Relaxed crystal structures

K2HfTeO6 (R3), no spin, relaxed in r2SCAN:
{"group": "R3", "cell": {"a": 5.491, "c": 18.011}, "sites": [["K", "3a", 0, 0, 0], ["K", "3a", 0, 0, 0.2801], ["Hf", "3a", 0, 0, 0.4775], ["Te", "3a", 0, 0, 0.8014], ["O", "9b", 0.0745, 0.7135, 0.5333], ["O", "9b", 0.08, 0.3461, 0.4085]]}

Pb2HfTiO6 (R3m), no spin, relaxed in r2SCAN:
{"group": "R3m", "cell": {"a": 5.713, "c": 14.169}, "sites": [["Pb", "3a", 0, 0, 0], ["Pb", "3a", 0, 0, 0.4969], ["Hf", "3a", 0, 0, 0.7299], ["Ti", "3a", 0, 0, 0.2305], ["O", "9b", 0.167, 0.833, 0.296], ["O", "9b", 0.176, 0.824, 0.8004]]}

SrPb3Hf3TeO13 (R3m), no spin, relaxed in r2SCAN:
{"group": "R3m", "cell": {"a": 7.537, "c": 18.658}, "sites": [["Sr", "3a", 0, 0, 0.0065], ["Pb", "9b", 0.1674, 0.8326, 0.839], ["Hf", "9b", 0.1677, 0.8323, 0.3331], ["Te", "3a", 0, 0, 0.4975], ["O", "3a", 0, 0, 0.1387], ["O", "9b", 0.1211, 0.8789, 0.44], ["O", "9b", 0.1345, 0.8655, 0.6927], ["O", "9b", 0.2005, 0.7995, 0.9683], ["O", "9b", 0.2104, 0.7896, 0.2216]]}

HfZrO4 (I41md), no spin, relaxed in r2SCAN:
{"group": "I4_1md", "cell": {"a": 6.862, "c": 6.478}, "sites": [["Hf", "4a", 0, 0, 0], ["Zr", "4a", 0, 0, 0.5], ["O", "8b", 0, 0.3058, 0.498], ["O", "8b", 0, 0.305, 0.002]]}
